Relaxed structures: R-3m Sb(0001) on Pm-3m TbHg(110)

7 cells of Sb(0001) on 6 of TbHg(110), with [10-10] along [001]; the film is strained by +3.4% and −1.5% in the plane and −1.4% along its normal. The learned potential PET-MAD placed the film on the substrate, for up to three pairs of terminations. DFT then relaxed up to 6 Å on each side of the interface, with the rest of the substrate held and the rest of the film rigid, and the same atoms of each slab alone.

The interface (Hg30Sb56Tb30), relaxed in r2SCAN+rVV10:
116
Lattice="-7.3893 0 0 -3.6946 -15.675 0 0 0 40.32" pbc="T T F"
Hg -9.242 -13.071 7.38
Hg -5.548 -13.071 7.38
Tb -7.393 -10.461 7.406
Tb -3.698 -10.461 7.406
Hg -5.548 -7.846 7.38
Hg -1.853 -7.846 7.38
Tb -7.393 -5.236 7.406
Tb -3.698 -5.236 7.406
Hg -5.548 -2.621 7.38
Hg -1.853 -2.621 7.38
Tb -3.698 -0.011 7.406
Tb -0.003 -0.011 7.406
Tb -7.387 -13.073 10.011
Tb -3.692 -13.073 10.011
Hg -9.239 -10.454 9.984
Hg -5.544 -10.454 9.984
Tb -7.387 -7.848 10.011
Tb -3.692 -7.848 10.011
Hg -5.544 -5.229 9.984
Hg -1.85 -5.229 9.984
Tb -7.387 -2.623 10.011
Tb -3.692 -2.623 10.011
Hg -5.544 -0.004 9.984
Hg -1.85 -0.004 9.984
Hg -9.237 -13.062 12.618
Hg -5.542 -13.062 12.618
Tb -7.389 -10.45 12.618
Tb -3.695 -10.45 12.618
Hg -5.542 -7.838 12.618
Hg -1.847 -7.838 12.618
Tb -7.389 -5.225 12.618
Tb -3.695 -5.225 12.618
Hg -5.542 -2.612 12.618
Hg -1.847 -2.612 12.618
Tb -3.695 0 12.618
Tb 0 0 12.618
Tb -3.701 -13.075 15.19
Tb -7.408 -13.042 15.187
Tb -3.715 -7.852 15.164
Tb -7.374 -7.827 15.229
Tb -7.376 -2.61 15.243
Tb -3.712 -2.592 15.153
Hg -5.479 -15.614 15.334
Hg -9.198 -10.505 15.334
Hg -1.748 -5.237 15.309
Hg -5.56 -10.396 15.365
Hg -5.595 -5.21 15.366
Hg -5.574 -0.038 15.374
Hg -1.968 -7.926 17.539
Hg -2.031 -2.551 17.542
Hg -9.321 -13.198 17.61
Hg -5.611 -12.911 17.561
Hg -5.533 -7.751 17.67
Hg -5.484 -2.645 17.679
Tb -3.679 -5.246 17.828
Tb -7.353 -15.56 17.927
Tb -3.651 -10.539 17.966
Tb -7.348 -10.33 18.123
Tb -7.37 -5.167 18.234
Tb -7.364 -0.136 18.183
Sb -5.203 -14.033 20.226
Sb -8.9 -11.892 20.276
Sb -8.83 -7.249 20.273
Sb -1.387 -2.89 20.29
Sb -5.141 -9.459 20.408
Sb -5.074 -5.078 20.539
Sb -5.109 -0.726 20.483
Sb -3.951 -11.761 21.839
Sb -7.653 -9.532 21.796
Sb -7.6 -14.113 21.875
Sb -0.239 -0.647 21.862
Sb -3.846 -7.271 21.988
Sb -7.578 -5.077 21.966
Sb -3.816 -2.888 21.995
Sb -10.142 -14.046 23.986
Sb -6.448 -11.82 23.989
Sb -2.765 -9.599 23.982
Sb -6.449 -7.339 23.962
Sb -2.755 -5.111 24.015
Sb -6.452 -2.846 23.957
Sb -2.761 -0.61 23.998
Sb -5.248 -14.053 25.5
Sb -8.942 -11.813 25.5
Sb -5.248 -9.574 25.5
Sb -8.942 -7.335 25.5
Sb -5.248 -5.096 25.5
Sb -1.553 -2.856 25.5
Sb -5.248 -0.617 25.5
Sb -7.687 -14.048 27.728
Sb -3.992 -11.809 27.728
Sb -7.687 -9.57 27.728
Sb -3.992 -7.33 27.728
Sb -7.687 -5.091 27.728
Sb -3.992 -2.852 27.728
Sb -0.297 -0.613 27.728
Sb -10.186 -14.051 29.197
Sb -6.492 -11.812 29.197
Sb -2.797 -9.573 29.197
Sb -6.492 -7.333 29.197
Sb -2.797 -5.094 29.197
Sb -6.492 -2.855 29.197
Sb -2.797 -0.616 29.197
Sb -5.324 -14.045 31.498
Sb -9.019 -11.806 31.498
Sb -5.324 -9.566 31.498
Sb -9.019 -7.327 31.498
Sb -5.324 -5.088 31.498
Sb -1.629 -2.849 31.498
Sb -5.324 -0.609 31.498
Sb -7.824 -14.047 32.979
Sb -4.13 -11.807 32.979
Sb -7.824 -9.568 32.979
Sb -4.13 -7.329 32.979
Sb -7.824 -5.09 32.979
Sb -4.13 -2.85 32.979
Sb -0.435 -0.611 32.979

The strained slab of R-3m Sb(0001) alone (Sb56), relaxed in r2SCAN+rVV10:
56
Lattice="-7.3893 0 0 -3.6946 -15.675 0 0 0 25.92" pbc="T T F"
Sb -5.066 -14.042 6.584
Sb -8.761 -11.802 6.582
Sb -5.065 -9.562 6.581
Sb -8.759 -7.323 6.581
Sb -5.065 -5.085 6.58
Sb -1.371 -2.845 6.582
Sb -5.064 -0.606 6.581
Sb -7.568 -14.041 8.084
Sb -3.874 -11.801 8.083
Sb -7.566 -9.562 8.083
Sb -3.871 -7.323 8.083
Sb -7.566 -5.084 8.083
Sb -3.874 -2.846 8.083
Sb -0.176 -0.606 8.083
Sb -10.084 -14.047 10.365
Sb -6.39 -11.808 10.365
Sb -2.695 -9.569 10.365
Sb -6.389 -7.33 10.365
Sb -2.695 -5.09 10.365
Sb -6.39 -2.852 10.365
Sb -2.695 -0.612 10.364
Sb -5.207 -14.048 11.851
Sb -8.901 -11.809 11.851
Sb -5.207 -9.57 11.851
Sb -8.901 -7.33 11.851
Sb -5.207 -5.091 11.851
Sb -1.512 -2.852 11.851
Sb -5.207 -0.612 11.851
Sb -7.646 -14.044 14.079
Sb -3.951 -11.805 14.079
Sb -7.646 -9.565 14.079
Sb -3.951 -7.326 14.079
Sb -7.646 -5.087 14.079
Sb -3.951 -2.847 14.079
Sb -0.256 -0.608 14.079
Sb -10.145 -14.047 15.548
Sb -6.45 -11.807 15.548
Sb -2.756 -9.568 15.548
Sb -6.45 -7.329 15.548
Sb -2.756 -5.09 15.548
Sb -6.45 -2.85 15.548
Sb -2.756 -0.611 15.548
Sb -5.283 -14.04 17.849
Sb -8.978 -11.801 17.849
Sb -5.283 -9.562 17.849
Sb -8.978 -7.322 17.849
Sb -5.283 -5.083 17.849
Sb -1.588 -2.844 17.849
Sb -5.283 -0.605 17.849
Sb -7.783 -14.042 19.33
Sb -4.089 -11.803 19.33
Sb -7.783 -9.564 19.33
Sb -4.089 -7.324 19.33
Sb -7.783 -5.085 19.33
Sb -4.089 -2.846 19.33
Sb -0.394 -0.607 19.33
